Relaxed structures: R-3m Bi2Te2Se(0001) on Fm-3m Na2Se(111)

4 cells of Bi2Te2Se(0001) on 3 of Na2Se(111), with [11-20] along [1-21]; the film is strained by −4.2% and −4.2% in the plane and +5.7% along its normal. The learned potential PET-MAD placed the film on the substrate, for up to three pairs of terminations. DFT then relaxed up to 6 Å on each side of the interface, with the rest of the substrate held and the rest of the film rigid, and the same atoms of each slab alone.

The interface (24 Bi, 30 Na, 27 Se and 24 Te atoms), relaxed in r2SCAN+rVV10:
105
Lattice="0 8.2494 0 -7.1441 -4.1247 0 0 0 64" pbc="T T F"
Na -4.758 -2.748 7.177
Na -7.14 1.377 7.177
Na -2.377 1.377 7.177
Se -7.138 -1.374 8.049
Se -4.756 2.751 8.049
Se -2.375 6.876 8.049
Na -7.134 -4.118 9.071
Na -4.753 0.006 9.071
Na -2.372 4.131 9.071
Na -2.387 -1.378 10.997
Na -4.768 2.747 10.997
Na -0.005 2.747 10.997
Se -4.763 0 11.972
Se 0 0 11.972
Se -2.381 4.125 11.972
Na -4.763 -2.75 12.944
Na -2.381 1.375 12.944
Na 0 5.5 12.944
Na -4.763 0 14.889
Na 0 0 14.889
Na -2.381 4.125 14.889
Se -4.763 -2.75 15.861
Se -2.381 1.375 15.861
Se 0 5.5 15.861
Na -2.381 -1.375 16.833
Na -4.763 2.75 16.833
Na 0 2.75 16.833
Na -4.763 -2.75 18.777
Na -2.381 1.375 18.777
Na 0 5.5 18.777
Se -2.381 -1.375 19.75
Se -4.763 2.75 19.75
Se 0 2.75 19.75
Na -4.764 0.002 20.738
Na -2.379 4.125 20.732
Na 0 8.246 20.741
Na -7.138 -1.401 22.668
Na -2.398 -1.361 22.674
Na -4.752 2.758 22.676
Se -7.143 -4.123 23.686
Se -4.757 -0.003 23.68
Se -2.386 4.12 23.667
Na -0.007 5.481 24.453
Na -4.765 -2.744 24.641
Na -2.368 1.385 24.629
Te -6.864 -2.286 27.449
Te -3.273 3.901 27.445
Te -3.302 -0.246 27.458
Te -6.845 1.859 27.533
Bi -5.679 -0.233 29.311
Bi -2.105 1.826 29.319
Bi -5.625 3.939 29.321
Bi -2.098 5.97 29.328
Se -0.908 -0.217 31.24
Se -4.469 1.848 31.239
Se -0.9 3.897 31.242
Se -4.471 -2.281 31.267
Bi -6.851 -2.276 33.181
Bi -3.279 -0.213 33.181
Bi -6.851 1.849 33.181
Bi -3.279 3.911 33.181
Te -5.662 -0.216 35.026
Te -2.09 1.846 35.026
Te -5.662 3.908 35.026
Te -2.09 5.971 35.026
Te -4.468 -2.273 38.358
Te -0.896 -0.211 38.358
Te -4.468 1.851 38.358
Te -0.896 3.914 38.358
Bi -6.848 -2.273 40.202
Bi -3.276 -0.211 40.202
Bi -6.848 1.852 40.202
Bi -3.276 3.914 40.202
Se -5.659 -0.214 42.141
Se -2.087 1.849 42.141
Se -5.659 3.911 42.141
Se -2.087 5.973 42.141
Bi -4.47 -2.276 44.078
Bi -0.898 -0.213 44.078
Bi -4.47 1.849 44.078
Bi -0.898 3.911 44.078
Te -6.852 -2.279 45.923
Te -3.28 -0.216 45.923
Te -6.852 1.846 45.923
Te -3.28 3.908 45.923
Te -5.659 -0.211 49.256
Te -2.087 1.851 49.256
Te -5.659 3.914 49.256
Te -2.087 5.976 49.256
Bi -4.466 -2.273 51.099
Bi -0.894 -0.211 51.099
Bi -4.466 1.852 51.099
Bi -0.894 3.914 51.099
Se -6.847 -2.276 53.03
Se -3.275 -0.213 53.03
Se -6.847 1.849 53.03
Se -3.275 3.911 53.03
Bi -5.657 -0.211 54.968
Bi -2.084 1.851 54.968
Bi -5.657 3.914 54.968
Bi -2.084 5.976 54.968
Te -4.465 -2.277 56.81
Te -0.893 -0.215 56.81
Te -4.465 1.847 56.81
Te -0.893 3.91 56.81

The strained slab of R-3m Bi2Te2Se(0001) alone (24 Bi, 12 Se and 24 Te atoms), relaxed in r2SCAN+rVV10:
60
Lattice="0 8.2494 0 -7.1441 -4.1247 0 0 0 43.2" pbc="T T F"
Te -6.852 -2.284 6.933
Te -3.279 -0.222 6.933
Te -6.852 1.84 6.933
Te -3.279 3.903 6.933
Bi -5.662 -0.222 8.774
Bi -2.09 1.84 8.774
Bi -5.662 3.903 8.774
Bi -2.09 5.965 8.774
Se -4.473 -2.287 10.711
Se -0.901 -0.225 10.711
Se -4.473 1.838 10.711
Se -0.901 3.9 10.711
Bi -6.856 -2.287 12.638
Bi -3.283 -0.224 12.638
Bi -6.856 1.838 12.638
Bi -3.283 3.9 12.638
Te -5.666 -0.227 14.483
Te -2.094 1.835 14.483
Te -5.666 3.897 14.483
Te -2.094 5.96 14.483
Te -4.472 -2.284 17.816
Te -0.9 -0.222 17.816
Te -4.472 1.84 17.816
Te -0.9 3.902 17.816
Bi -6.852 -2.284 19.659
Bi -3.28 -0.222 19.659
Bi -6.852 1.841 19.659
Bi -3.28 3.903 19.659
Se -5.663 -0.225 21.598
Se -2.091 1.838 21.598
Se -5.663 3.9 21.598
Se -2.091 5.962 21.598
Bi -4.474 -2.287 23.536
Bi -0.902 -0.224 23.536
Bi -4.474 1.838 23.536
Bi -0.902 3.9 23.536
Te -6.856 -2.29 25.381
Te -3.284 -0.227 25.381
Te -6.856 1.835 25.381
Te -3.284 3.897 25.381
Te -5.663 -0.222 28.713
Te -2.091 1.84 28.713
Te -5.663 3.903 28.713
Te -2.091 5.965 28.713
Bi -4.471 -2.284 30.557
Bi -0.898 -0.222 30.557
Bi -4.471 1.841 30.557
Bi -0.898 3.903 30.557
Se -6.851 -2.287 32.487
Se -3.279 -0.224 32.487
Se -6.851 1.838 32.487
Se -3.279 3.9 32.487
Bi -5.661 -0.222 34.425
Bi -2.089 1.84 34.425
Bi -5.661 3.902 34.425
Bi -2.089 5.965 34.425
Te -4.469 -2.288 36.267
Te -0.897 -0.226 36.267
Te -4.469 1.836 36.267
Te -0.897 3.899 36.267
